Relaxed surfaces of Bi2Te3 (R-3m)

Miller indices refer to the conventional cell with roughly a = 4.4 Å, c = 32.4 Å. A slab's termination, or an adsorbate's site, needn't be the most stable one. Unless it was free, the lattice is the bulk crystal's, which may come from another functional.

A (0001) slab (Bi2Te3), relaxed in r2SCAN:
5
Lattice="4.4174 0 0 -2.2087 3.8256 0 0 0 21.9766" pbc="T T F"
Te 0 0 7.238
Bi 2.209 1.275 8.941
Te 0 2.55 10.988
Bi 0 0 13.035
Te 2.209 1.275 14.738
